Relaxed structures from a DFT study of interstitial N at the 30° Shockley partial in Si (Fd-3m)

They can include metastable forms and reference structures, such as a clean host or a free molecule. Learned potentials proposed many of the starting structures, and made any amorphous part.

The defect in the dipole's cell (NSi576, net moment 1 μB), relaxed in r2SCAN:
577
Lattice="20.5541 -18.8822 0.9265 19.5229 18.8822 -0.7957 0 0 15.3992" pbc="T T T"
Si 11.998 9.03 -0.33
Si 27.568 9.833 -0.259
Si 16.504 5.889 -0.155
Si 25.388 6.674 -0.177
Si 25.364 9.024 -0.18
Si 14.239 9.809 -0.2
Si 14.265 12.176 -0.176
Si 21.028 2.743 -0.054
Si 16.556 3.533 -0.091
Si 23.236 3.531 -0.081
Si 23.179 5.885 -0.127
Si 18.73 6.669 -0.124
Si 18.708 9.026 -0.134
Si 20.932 9.809 -0.129
Si 20.937 12.166 -0.095
Si 16.509 12.955 -0.097
Si 23.157 12.952 -0.123
Si 23.188 15.308 -0.054
Si 16.626 15.312 0.038
Si 18.845 16.111 0.031
Si 12.383 -0.409 0.14
Si 14.557 0.39 0.063
Si 12.423 -2.775 0.267
Si 10.288 -6.028 0.441
Si 10.282 -3.72 0.442
Si 30.403 -3.439 0.395
Si 30.34 -5.83 0.486
Si 8.047 -6.718 0.563
Si 5.873 -2.77 0.678
Si 32.651 -2.712 0.921
Si 5.951 -0.39 0.856
Si 3.787 0.411 0.953
Si 39.566 -0.401 1.095
Si 37.382 0.415 1.158
Si 4.065 2.766 1.17
Si 6.334 3.531 1.245
Si 32.845 -0.357 1.321
Si 6.38 5.896 1.316
Si 33.119 3.653 1.473
Si 33.136 5.983 1.502
Si 8.63 6.649 1.511
Si 28.703 6.731 1.615
Si 28.689 9.067 1.638
Si 10.882 9.839 1.567
Si 9.186 -0.621 1.721
Si 10.953 2.694 1.678
Si 30.918 2.889 1.656
Si 13.141 5.878 1.673
Si 26.512 5.897 1.733
Si 15.363 9.026 1.737
Si 24.362 2.743 1.84
Si 13.178 3.515 1.756
Si 26.56 3.541 1.774
Si 19.847 5.884 1.81
Si 15.372 6.665 1.756
Si 22.064 6.667 1.8
Si 22.038 9.021 1.793
Si 17.594 9.808 1.792
Si 24.254 9.803 1.756
Si 17.611 12.166 1.829
Si 24.251 12.153 1.786
Si 19.841 12.953 1.845
Si 28.852 -0.373 1.925
Si 24.496 0.388 1.915
Si 17.687 2.745 1.856
Si 19.904 3.529 1.861
Si 19.914 15.308 1.943
Si 22.129 16.108 1.909
Si 15.605 -0.398 2.036
Si 22.289 -0.398 1.96
Si 11.249 0.368 2.037
Si 17.811 0.393 1.995
Si 17.977 -16.098 2.12
Si 20.201 -15.309 2.095
Si 20.2 -3.53 2.093
Si 15.731 -2.751 2.122
Si 22.424 -2.751 2.082
Si 20.248 -12.952 2.159
Si 22.478 -12.172 2.17
Si 15.83 -12.14 2.218
Si 15.829 -9.793 2.236
Si 22.495 -9.812 2.193
Si 18.046 -9.015 2.195
Si 24.727 -9.035 2.235
Si 18.024 -6.663 2.177
Si 24.719 -6.673 2.205
Si 13.573 -5.899 2.245
Si 20.242 -5.883 2.16
Si 13.531 -3.547 2.192
Si 26.927 -3.522 2.175
Si 29.154 -2.704 2.235
Si 26.951 -5.885 2.275
Si 9.164 -2.879 2.335
Si 30.905 0.628 2.272
Si 29.206 -9.85 2.389
Si 11.389 -9.054 2.356
Si 11.377 -6.717 2.376
Si 31.462 -6.66 2.445
Si 6.939 -5.95 2.508
Si 6.952 -3.612 2.558
Si 33.708 -5.903 2.668
Si 7.255 0.366 2.704
Si 33.776 -3.539 2.804
Si 36.037 -2.766 2.868
Si 2.722 -0.405 2.877
Si 0.534 0.405 2.937
Si 36.3 -0.407 3.07
Si 34.137 0.398 3.168
Si 7.477 2.706 3.154
Si 34.207 2.781 3.333
Si 32.028 6.74 3.442
Si 9.749 3.431 3.533
Si 29.798 3.727 3.546
Si 9.755 5.822 3.47
Si 29.791 6.036 3.549
Si 11.997 9.023 3.52
Si 11.992 6.643 3.57
Si 14.235 9.806 3.65
Si 27.582 9.819 3.591
Si 14.324 2.733 3.721
Si 27.661 2.774 3.704
Si 16.5 5.881 3.697
Si 23.188 5.883 3.72
Si 18.725 6.667 3.729
Si 25.399 6.675 3.668
Si 18.707 9.025 3.721
Si 25.371 9.026 3.668
Si 20.931 9.809 3.725
Si 14.257 12.175 3.676
Si 23.164 12.953 3.731
Si 27.705 0.406 3.817
Si 21.036 2.743 3.793
Si 16.551 3.524 3.762
Si 23.244 3.528 3.765
Si 20.941 12.167 3.762
Si 16.496 12.954 3.756
Si 23.208 15.31 3.813
Si 18.967 -0.393 3.909
Si 25.533 -0.396 3.892
Si 14.446 0.385 3.944
Si 21.173 0.39 3.884
Si 16.559 15.313 3.865
Si 18.793 16.107 3.871
Si 21.282 -16.11 4.013
Si 23.523 -15.319 4.031
Si 16.859 -3.533 4.044
Si 23.532 -3.539 4.037
Si 19.07 -2.746 4.009
Si 12.231 -0.427 4.046
Si 16.89 -15.301 4.066
Si 23.58 -12.96 4.098
Si 16.923 -12.945 4.124
Si 19.143 -12.165 4.093
Si 19.151 -9.808 4.116
Si 21.375 -9.028 4.114
Si 21.356 -6.672 4.094
Si 16.909 -5.885 4.102
Si 23.582 -5.895 4.113
Si 12.418 -2.772 4.123
Si 25.751 -2.745 4.059
Si 25.822 -12.186 4.158
Si 25.848 -9.819 4.174
Si 14.718 -9.018 4.171
Si 14.698 -6.67 4.158
Si 28.096 -6.66 4.228
Si 30.351 -3.452 4.235
Si 12.51 -9.815 4.256
Si 28.088 -9.04 4.285
Si 10.244 -5.907 4.298
Si 30.334 -5.841 4.323
Si 10.225 -3.547 4.304
Si 8.045 -6.718 4.415
Si 5.912 -2.79 4.533
Si 6.131 -0.429 4.646
Si 32.624 -2.725 4.673
Si 30.939 0.621 4.724
Si 3.923 0.391 4.762
Si 39.494 -0.406 4.98
Si 4.083 2.755 5.013
Si 32.986 -0.396 5.054
Si 37.304 0.402 5.053
Si 6.346 3.518 5.08
Si 6.386 5.885 5.157
Si 33.136 3.625 5.274
Si 33.143 5.962 5.337
Si 30.936 2.874 5.378
Si 8.632 6.64 5.356
Si 10.875 9.832 5.414
Si 10.925 2.678 5.541
Si 13.132 5.859 5.523
Si 28.699 6.732 5.51
Si 28.689 9.068 5.51
Si 13.164 3.494 5.609
Si 26.548 3.55 5.63
Si 26.504 5.903 5.593
Si 15.365 6.654 5.605
Si 22.067 6.664 5.646
Si 15.358 9.015 5.584
Si 22.04 9.016 5.643
Si 17.586 9.809 5.644
Si 24.255 9.798 5.605
Si 24.249 12.147 5.641
Si 28.984 -0.352 5.672
Si 17.693 2.746 5.704
Si 24.352 2.747 5.701
Si 19.909 3.528 5.709
Si 19.85 5.882 5.658
Si 17.599 12.171 5.683
Si 19.829 12.955 5.696
Si 15.641 -0.398 5.841
Si 22.257 -0.399 5.842
Si 17.838 0.394 5.817
Si 24.454 0.393 5.816
Si 19.853 15.312 5.798
Si 22.095 16.107 5.757
Si 20.179 -3.533 5.95
Si 22.394 -2.752 5.944
Si 17.957 -16.11 5.976
Si 20.185 -15.316 5.951
Si 20.238 -12.958 6.012
Si 22.468 -12.173 6.023
Si 22.488 -9.813 6.043
Si 18.043 -9.019 6.045
Si 18.018 -6.667 6.03
Si 20.235 -5.887 6.012
Si 13.541 -3.549 6.04
Si 26.903 -3.516 6.017
Si 15.741 -2.751 5.964
Si 11.092 0.348 5.987
Si 15.83 -12.146 6.062
Si 15.827 -9.798 6.086
Si 24.721 -9.036 6.085
Si 24.714 -6.673 6.054
Si 13.58 -5.901 6.088
Si 26.946 -5.883 6.119
Si 29.13 -2.692 6.058
Si 29.202 -9.86 6.236
Si 11.388 -9.052 6.183
Si 11.38 -6.718 6.178
Si 31.442 -6.667 6.291
Si 9.146 -2.87 6.313
Si 6.935 -5.954 6.363
Si 6.945 -3.618 6.438
Si 33.684 -5.905 6.512
Si 33.729 -3.537 6.583
Si 35.981 -2.765 6.713
Si 2.771 -0.407 6.675
Si 0.577 0.393 6.749
Si 7.09 0.393 6.658
Si 9.143 -0.618 6.966
Si 36.147 -0.4 6.959
Si 7.448 2.721 7.024
Si 33.943 0.427 7.071
Si 34.159 2.79 7.186
Si 9.746 5.82 7.323
Si 32.032 6.731 7.281
Si 9.734 3.435 7.389
Si 29.853 3.557 7.379
Si 29.834 5.918 7.39
Si 11.987 6.631 7.416
Si 11.992 9.004 7.36
Si 27.568 9.834 7.439
Si 27.665 2.769 7.548
Si 16.504 5.887 7.547
Si 25.388 6.673 7.524
Si 25.365 9.022 7.52
Si 14.227 9.795 7.492
Si 14.243 12.16 7.51
Si 27.858 0.423 7.619
Si 14.337 2.735 7.569
Si 21.028 2.742 7.647
Si 16.557 3.531 7.61
Si 23.236 3.531 7.621
Si 23.178 5.884 7.574
Si 18.729 6.668 7.577
Si 18.707 9.026 7.569
Si 20.931 9.808 7.573
Si 20.935 12.165 7.609
Si 23.155 12.95 7.579
Si 16.472 12.959 7.607
Si 25.644 -0.394 7.714
Si 23.188 15.306 7.652
Si 18.719 16.103 7.741
Si 12.385 -0.408 7.839
Si 18.925 -0.395 7.774
Si 14.558 0.389 7.763
Si 21.13 0.388 7.751
Si 16.433 15.318 7.759
Si 21.285 -16.119 7.856
Si 16.863 -15.316 7.92
Si 23.526 -15.326 7.871
Si 23.58 -12.967 7.942
Si 19.133 -12.171 7.944
Si 21.355 -6.674 7.943
Si 16.849 -3.532 7.9
Si 23.524 -3.536 7.885
Si 19.059 -2.748 7.869
Si 25.743 -2.748 7.904
Si 16.911 -12.956 7.975
Si 25.822 -12.199 8.002
Si 19.148 -9.813 7.966
Si 25.842 -9.83 8.02
Si 14.711 -9.024 8.02
Si 21.371 -9.031 7.965
Si 14.687 -6.675 8.011
Si 16.899 -5.885 7.955
Si 23.58 -5.894 7.962
Si 30.288 -3.45 8.042
Si 12.428 -2.774 7.966
Si 12.496 -9.806 8.101
Si 28.08 -9.052 8.131
Si 28.08 -6.671 8.074
Si 10.289 -6.026 8.142
Si 10.288 -3.72 8.143
Si 30.311 -5.848 8.168
Si 8.049 -6.718 8.262
Si 5.873 -2.771 8.381
Si 32.539 -2.704 8.433
Si 5.95 -0.391 8.558
Si 3.784 0.407 8.655
Si 39.534 -0.414 8.794
Si 37.341 0.383 8.858
Si 4.061 2.761 8.871
Si 6.33 3.523 8.945
Si 32.816 -0.38 9.002
Si 6.372 5.884 9.015
Si 33.113 3.626 9.146
Si 33.135 5.963 9.189
Si 8.62 6.629 9.209
Si 28.702 6.734 9.308
Si 28.69 9.069 9.334
Si 10.864 9.79 9.252
Si 9.188 -0.62 9.421
Si 10.953 2.693 9.378
Si 30.906 2.889 9.351
Si 13.139 5.876 9.373
Si 26.511 5.9 9.437
Si 15.355 9.031 9.436
Si 24.361 2.746 9.545
Si 13.178 3.514 9.457
Si 26.559 3.545 9.483
Si 19.848 5.882 9.51
Si 15.369 6.668 9.456
Si 22.065 6.665 9.5
Si 22.04 9.019 9.493
Si 17.587 9.813 9.49
Si 24.256 9.802 9.455
Si 17.595 12.174 9.526
Si 24.253 12.151 9.484
Si 19.827 12.956 9.542
Si 28.843 -0.377 9.624
Si 24.494 0.392 9.627
Si 17.687 2.745 9.558
Si 19.905 3.527 9.562
Si 19.867 15.313 9.623
Si 22.098 16.108 9.597
Si 15.605 -0.397 9.737
Si 22.287 -0.398 9.666
Si 11.25 0.369 9.737
Si 17.811 0.393 9.697
Si 17.956 -16.124 9.819
Si 20.183 -15.323 9.793
Si 20.19 -3.531 9.803
Si 15.733 -2.75 9.824
Si 22.409 -2.751 9.802
Si 20.237 -12.964 9.858
Si 22.468 -12.182 9.869
Si 15.825 -12.147 9.914
Si 15.826 -9.799 9.934
Si 22.485 -9.822 9.892
Si 18.043 -9.019 9.894
Si 24.716 -9.047 9.933
Si 18.022 -6.667 9.877
Si 24.701 -6.686 9.903
Si 13.575 -5.898 9.944
Si 20.24 -5.886 9.862
Si 13.534 -3.546 9.893
Si 26.869 -3.542 9.861
Si 29.076 -2.725 9.889
Si 26.929 -5.904 9.969
Si 9.17 -2.879 10.033
Si 30.898 0.629 9.968
Si 29.187 -9.878 10.084
Si 11.39 -9.054 10.055
Si 11.378 -6.717 10.076
Si 31.422 -6.73 10.12
Si 6.941 -5.951 10.207
Si 33.654 -5.957 10.341
Si 6.96 -3.614 10.255
Si 33.404 -3.615 10.397
Si 7.257 0.366 10.404
Si 35.777 -2.781 10.631
Si 2.71 -0.406 10.573
Si 0.518 0.398 10.63
Si 36.265 -0.44 10.781
Si 34.126 0.403 10.847
Si 7.478 2.706 10.854
Si 34.195 2.787 11.022
Si 32.032 6.732 11.134
Si 9.75 3.431 11.234
Si 29.794 3.746 11.237
Si 9.754 5.821 11.171
Si 29.789 6.05 11.243
Si 11.992 9.023 11.219
Si 11.99 6.644 11.271
Si 14.226 9.819 11.347
Si 27.584 9.818 11.289
Si 14.323 2.736 11.423
Si 27.668 2.77 11.407
Si 16.498 5.885 11.397
Si 23.189 5.884 11.421
Si 18.724 6.667 11.426
Si 25.399 6.677 11.371
Si 18.706 9.025 11.415
Si 25.371 9.027 11.369
Si 20.931 9.81 11.42
Si 14.241 12.193 11.367
Si 23.164 12.953 11.424
Si 27.722 0.398 11.528
Si 21.036 2.743 11.495
Si 16.549 3.527 11.462
Si 23.245 3.529 11.469
Si 20.941 12.167 11.452
Si 16.483 12.964 11.454
Si 16.5 15.327 11.545
Si 23.208 15.311 11.49
N 32.127 -3.174 11.555
Si 18.967 -0.393 11.612
Si 25.548 -0.4 11.596
Si 14.445 0.387 11.645
Si 21.173 0.391 11.589
Si 18.755 16.112 11.552
Si 21.272 -16.116 11.709
Si 23.514 -15.325 11.729
Si 30.4 -3.577 11.714
Si 16.858 -3.533 11.749
Si 23.548 -3.538 11.748
Si 19.068 -2.746 11.719
Si 12.231 -0.426 11.747
Si 16.881 -15.303 11.761
Si 23.572 -12.967 11.797
Si 16.921 -12.946 11.821
Si 19.141 -12.165 11.791
Si 19.151 -9.808 11.816
Si 21.375 -9.028 11.815
Si 21.359 -6.671 11.796
Si 16.909 -5.885 11.803
Si 23.585 -5.894 11.818
Si 12.419 -2.771 11.824
Si 25.775 -2.749 11.778
Si 25.813 -12.198 11.858
Si 25.835 -9.835 11.873
Si 14.718 -9.018 11.869
Si 14.698 -6.67 11.857
Si 28.061 -6.699 11.921
Si 12.513 -9.82 11.951
Si 28.072 -9.069 11.982
Si 10.246 -5.907 11.998
Si 30.292 -5.923 11.997
Si 10.227 -3.547 12.004
Si 8.046 -6.719 12.113
Si 5.912 -2.789 12.22
Si 6.13 -0.428 12.342
Si 30.948 0.685 12.419
Si 3.922 0.393 12.455
Si 39.486 -0.403 12.677
Si 37.294 0.404 12.749
Si 4.083 2.757 12.709
Si 6.347 3.52 12.779
Si 33.043 -0.179 12.852
Si 6.388 5.888 12.857
Si 32.59 -2.409 13.04
Si 33.146 3.638 12.98
Si 33.149 5.973 13.036
Si 30.934 2.924 13.077
Si 8.635 6.646 13.057
Si 10.881 9.847 13.115
Si 10.925 2.68 13.243
Si 13.131 5.867 13.227
Si 28.701 6.733 13.211
Si 28.69 9.069 13.211
Si 13.163 3.499 13.311
Si 26.554 3.548 13.331
Si 26.507 5.902 13.294
Si 15.363 6.662 13.305
Si 22.067 6.666 13.345
Si 15.355 9.027 13.282
Si 22.039 9.018 13.34
Si 17.589 9.808 13.337
Si 24.254 9.8 13.304
Si 24.248 12.149 13.337
Si 29.043 -0.362 13.363
Si 17.692 2.747 13.403
Si 24.357 2.745 13.401
Si 19.908 3.529 13.408
Si 19.85 5.884 13.356
Si 17.607 12.169 13.369
Si 19.836 12.956 13.386
Si 22.112 16.11 13.433
Si 15.639 -0.398 13.542
Si 22.265 -0.399 13.543
Si 17.836 0.395 13.517
Si 24.464 0.39 13.517
Si 19.879 15.315 13.457
Si 20.181 -15.313 13.648
Si 17.951 -16.105 13.672
Si 20.239 -12.953 13.711
Si 22.47 -12.168 13.722
Si 22.495 -9.807 13.744
Si 18.047 -9.015 13.745
Si 18.022 -6.664 13.73
Si 20.24 -5.884 13.714
Si 13.538 -3.55 13.741
Si 20.191 -3.531 13.655
Si 27.046 -3.499 13.687
Si 15.737 -2.751 13.665
Si 22.411 -2.752 13.652
Si 29.388 -2.7 13.693
Si 11.091 0.349 13.687
Si 15.835 -12.137 13.76
Si 15.83 -9.791 13.785
Si 24.73 -9.028 13.786
Si 24.731 -6.661 13.756
Si 13.579 -5.901 13.787
Si 26.969 -5.869 13.82
Si 29.206 -9.853 13.938
Si 11.39 -9.057 13.88
Si 11.381 -6.721 13.877
Si 31.443 -6.648 13.991
Si 9.142 -2.869 14.01
Si 6.935 -5.954 14.061
Si 6.941 -3.617 14.131
Si 33.696 -5.9 14.223
Si 2.777 -0.403 14.368
Si 0.585 0.402 14.439
Si 7.09 0.396 14.356
Si 33.899 -3.553 14.508
Si 36.097 -2.742 14.475
Si 9.142 -0.617 14.665
Si 36.174 -0.371 14.681
Si 7.449 2.725 14.723
Si 34.002 0.536 14.85
Si 34.187 2.873 14.919
Si 9.749 5.83 15.025
Si 32.035 6.733 14.984
Si 9.735 3.442 15.09
Si 29.856 3.567 15.088
Si 29.835 5.925 15.095
Si 11.988 6.649 15.121
Si 27.677 2.758 15.243
Si 27.882 0.406 15.305
Si 14.336 2.736 15.269
Si 25.665 -0.398 15.408
Si 21.131 0.389 15.447
Si 18.926 -0.395 15.472
Si 21.29 -16.11 15.551
Si 16.891 -15.278 15.623
Si 23.531 -15.32 15.568
Si 23.586 -12.96 15.641
Si 19.147 -12.153 15.644
Si 21.368 -6.664 15.643
Si 16.85 -3.532 15.598
Si 23.584 -3.529 15.576
Si 19.059 -2.747 15.566
Si 25.831 -2.75 15.581
Si 16.926 -12.928 15.675
Si 25.829 -12.19 15.702
Si 19.158 -9.799 15.666
Si 25.853 -9.82 15.721
Si 14.713 -9.022 15.72
Si 21.382 -9.02 15.666
Si 14.687 -6.674 15.71
Si 16.899 -5.885 15.654
Si 23.596 -5.886 15.663
Si 12.497 -9.805 15.802
Si 28.092 -9.035 15.834
Si 28.103 -6.652 15.778
